Relaxed structures: P-4m2 Ga2AsP(112) [zincblende (110)] on I-42d CuInS2(110)

2 cells of Ga2AsP(112) on 2 of CuInS2(110), with [11-1] along [1-10]; the film is strained by +0.3% and −0.9% in the plane and +0.1% along its normal. The learned potential PET-MAD placed the film on the substrate, for up to three pairs of terminations. DFT then relaxed up to 6 Å on each side of the interface, with the rest of the substrate held and the rest of the film rigid, and the same atoms of each slab alone.

The interface (24 As, 24 Cu, 48 Ga, 24 In, 24 P and 48 S atoms), relaxed in r2SCAN+rVV10:
192
Lattice="4.4591 6.3681 0 -9.0945 6.3681 0 0 0 60.48" pbc="T T F"
S 1.046 3.769 7.556
S -1.272 10.137 7.556
S -1.075 0.843 7.68
S -3.393 7.211 7.68
In -5.427 5.997 8.289
In 1.35 5.997 8.289
Cu -0.854 2.984 8.357
Cu -3.172 9.352 8.357
Cu -4.719 3.312 9.538
Cu 2.058 3.312 9.538
S -2.435 3.916 9.626
S -4.753 10.284 9.626
In -9.027 6.399 9.706
In -2.251 6.399 9.706
S -6.765 7.344 9.845
S 0.012 7.344 9.845
S -5.639 4.064 11.531
S 1.138 4.064 11.531
In -1.183 3.179 11.64
Cu -5.688 6.367 11.64
Cu 1.089 6.367 11.64
In -3.501 9.547 11.64
S -3.504 7.072 11.765
S 3.273 7.072 11.765
S -6.908 7.072 13.477
S -0.131 7.072 13.477
Cu 0 0 13.59
In -4.547 3.184 13.59
In 2.229 3.184 13.59
Cu -2.318 6.368 13.59
S -2.231 4.072 13.703
S -4.549 10.441 13.703
S -1.072 0.888 15.421
S -3.39 7.256 15.421
Cu -1.159 3.184 15.533
In -5.706 6.368 15.533
In 1.071 6.368 15.533
Cu -3.477 9.552 15.533
S 1.028 3.888 15.646
S -1.29 10.256 15.646
S -2.36 3.888 17.364
S -4.678 10.256 17.364
In 0 0 17.477
Cu -4.547 3.184 17.477
Cu 2.23 3.184 17.477
In -2.318 6.368 17.477
S -6.778 7.256 17.59
S -0.001 7.257 17.59
S -5.619 4.072 19.308
S 1.157 4.073 19.308
In -1.159 3.184 19.42
Cu -5.706 6.368 19.42
Cu 1.071 6.368 19.42
In -3.477 9.552 19.42
S -3.519 7.072 19.533
S 3.257 7.072 19.533
S -6.908 7.072 21.251
S -0.131 7.072 21.251
Cu 0 0 21.364
In -4.547 3.184 21.364
In 2.23 3.184 21.364
Cu -2.318 6.368 21.364
S -2.231 4.072 21.477
S -4.549 10.441 21.477
S -1.072 0.888 23.195
S -3.39 7.256 23.195
Cu -1.159 3.184 23.307
In -5.706 6.368 23.307
In 1.071 6.368 23.307
Cu -3.477 9.552 23.307
S 1.028 3.888 23.42
S -1.29 10.256 23.42
S -2.368 3.882 25.137
S -4.685 10.251 25.14
In -9.082 6.367 25.242
In -2.308 6.364 25.237
Cu -6.864 9.539 25.243
Cu -0.086 9.53 25.242
S 0.007 7.246 25.379
S -6.769 7.253 25.374
S -5.619 4.085 27.052
S 1.156 4.084 27.057
In -1.142 3.162 27.166
Cu -5.726 6.377 27.244
Cu 1.074 6.376 27.242
In -3.453 9.531 27.167
S -3.524 7.061 27.284
S 3.264 7.066 27.292
Cu -2.269 6.446 29.128
S -6.912 7.064 29.082
S -0.086 7.119 29.077
Cu -0.063 0.137 29.246
In 2.146 3.174 29.152
S -2.311 4.123 29.187
In -0.231 9.589 29.186
S -4.614 10.531 29.178
As -3.528 7.275 30.941
P 3.196 7.245 30.987
Ga -5.807 6.521 31.077
Ga 0.95 6.615 31.109
Ga -1.315 3.189 31.156
P -5.912 4.156 31.171
As 0.891 4.184 31.153
Ga -3.65 9.654 31.185
As -2.494 4.174 33.034
Ga 4.216 6.528 32.972
Ga -2.534 6.611 33.035
As -7.042 7.33 33.016
P -0.272 7.327 33.024
P -4.819 10.527 33.045
Ga 2.054 3.377 33.124
Ga -0.293 9.678 33.057
As -1.324 0.968 34.997
Ga -1.351 3.388 35.035
As -5.884 4.162 35.017
P 0.886 4.158 35.021
Ga 0.856 6.523 34.959
Ga -5.894 6.584 35.029
P -3.652 7.333 35.002
Ga -3.696 9.694 34.968
Ga 2.013 3.334 36.928
Ga -2.534 6.518 36.928
Ga -0.188 0.207 37.001
Ga -4.735 3.391 37.001
P -2.496 4.154 36.966
P -7.043 7.338 36.966
As -0.26 7.338 36.963
As -4.808 10.522 36.963
P -1.331 0.978 38.929
Ga -1.37 3.342 38.891
P -5.878 4.162 38.929
As 0.904 4.162 38.926
Ga -5.917 6.526 38.891
As -3.643 7.346 38.926
Ga 0.889 6.583 38.964
Ga -3.658 9.768 38.964
Ga -0.205 0.166 40.854
Ga -4.753 3.35 40.854
Ga 2.054 3.408 40.927
As -2.478 4.17 40.889
Ga -2.494 6.592 40.927
As -7.026 7.354 40.889
P -0.255 7.355 40.892
P -4.802 10.539 40.892
Ga 0.871 6.542 42.817
Ga -3.676 9.726 42.817
As -1.314 0.994 42.852
Ga -1.329 3.416 42.89
As -5.861 4.178 42.852
P 0.91 4.179 42.855
Ga -5.876 6.6 42.89
P -3.637 7.363 42.855
Ga 2.036 3.367 44.78
P -2.473 4.187 44.818
Ga -2.511 6.551 44.78
P -7.02 7.371 44.818
As -0.237 7.371 44.815
As -4.785 10.555 44.815
Ga -0.165 0.24 44.853
Ga -4.712 3.424 44.853
Ga -1.347 3.375 46.743
Ga -5.894 6.559 46.743
P -1.308 1.011 46.781
P -5.855 4.195 46.781
As 0.927 4.195 46.778
Ga 0.912 6.616 46.816
As -3.62 7.379 46.778
Ga -3.636 9.8 46.816
Ga -0.187 0.192 48.697
Ga -4.734 3.376 48.697
Ga 2.095 3.412 48.745
Ga -2.453 6.596 48.745
As -2.441 4.172 48.751
As -6.988 7.356 48.751
P -0.216 7.374 48.761
P -4.764 10.558 48.761
As -1.312 1.008 50.705
As -5.859 4.192 50.705
P 0.932 4.206 50.668
P -3.615 7.39 50.668
Ga -1.294 3.431 50.795
Ga -5.841 6.615 50.795
Ga 0.856 6.567 50.759
Ga -3.692 9.751 50.759
Ga -2.198 6.375 52.221
Ga -6.745 9.559 52.221
Ga -4.336 3.172 52.257
Ga -8.883 6.356 52.257
P -2.311 4.141 52.819
P -6.858 7.325 52.819
As -0.084 7.248 52.943
As -4.631 10.432 52.943

The strained slab of P-4m2 Ga2AsP(112) [zincblende (110)] alone (24 As, 48 Ga and 24 P atoms), relaxed in r2SCAN+rVV10:
96
Lattice="4.4591 6.3681 0 -9.0945 6.3681 0 0 0 35.84" pbc="T T F"
As 1.067 4.06 6.852
As -3.481 7.245 6.851
P 3.225 7.215 6.971
P -1.321 10.399 6.97
Ga -1.017 3.082 7.532
Ga -5.565 6.266 7.531
Ga 1.164 6.347 7.568
Ga -3.383 9.532 7.567
Ga 2.029 3.408 9.034
Ga 4.24 6.499 8.994
Ga -2.518 6.593 9.033
Ga -0.308 9.683 8.993
As -2.496 4.162 9.085
As -7.042 7.345 9.085
P -0.272 7.326 9.123
P -4.819 10.51 9.122
As -1.308 0.96 11.037
As -5.855 4.144 11.036
P 0.904 4.138 11.032
Ga 0.871 6.505 11.045
P -3.642 7.321 11.031
Ga -3.676 9.69 11.044
Ga -1.345 3.388 11.093
Ga -5.892 6.572 11.094
Ga -0.191 0.209 13.048
Ga 2.01 3.336 12.974
Ga -4.738 3.393 13.048
P -2.499 4.156 13.012
Ga -2.537 6.52 12.974
P -7.046 7.34 13.012
As -0.263 7.34 13.009
As -4.811 10.524 13.009
Ga -1.373 3.344 14.937
Ga -5.92 6.528 14.937
P -1.334 0.98 14.976
P -5.881 4.164 14.976
As 0.901 4.164 14.972
Ga 0.886 6.585 15.011
As -3.646 7.348 14.972
Ga -3.661 9.769 15.011
Ga -0.208 0.168 16.9
Ga -4.756 3.352 16.9
As -2.481 4.172 16.935
As -7.029 7.356 16.935
P -0.258 7.357 16.939
P -4.805 10.541 16.939
Ga 2.05 3.409 16.974
Ga -2.497 6.594 16.974
As -1.317 0.996 18.898
Ga -1.332 3.418 18.937
As -5.864 4.18 18.898
P 0.907 4.181 18.901
Ga 0.868 6.544 18.863
Ga -5.879 6.602 18.937
P -3.64 7.365 18.901
Ga -3.679 9.728 18.863
Ga 2.033 3.368 20.826
Ga -2.515 6.553 20.826
Ga -0.168 0.242 20.9
Ga -4.715 3.426 20.9
P -2.476 4.189 20.864
P -7.023 7.373 20.864
As -0.24 7.373 20.861
As -4.788 10.556 20.861
P -1.311 1.013 22.828
Ga -1.35 3.377 22.789
P -5.858 4.197 22.828
As 0.924 4.197 22.824
Ga -5.897 6.561 22.789
As -3.623 7.381 22.824
Ga 0.909 6.618 22.863
Ga -3.639 9.802 22.863
Ga -0.19 0.194 24.743
Ga -4.737 3.378 24.743
Ga 2.091 3.414 24.791
As -2.444 4.174 24.797
Ga -2.456 6.598 24.791
As -6.991 7.358 24.797
P -0.219 7.376 24.808
P -4.767 10.56 24.808
P 0.929 4.207 26.714
P -3.618 7.391 26.714
As -1.315 1.01 26.752
Ga -1.297 3.433 26.842
As -5.862 4.194 26.752
Ga -5.844 6.617 26.842
Ga 0.853 6.569 26.806
Ga -3.695 9.753 26.806
Ga -4.339 3.174 28.303
Ga -8.886 6.358 28.303
Ga -2.201 6.376 28.267
Ga -6.748 9.56 28.267
P -2.314 4.143 28.865
P -6.861 7.327 28.865
As -0.087 7.25 28.989
As -4.634 10.434 28.989
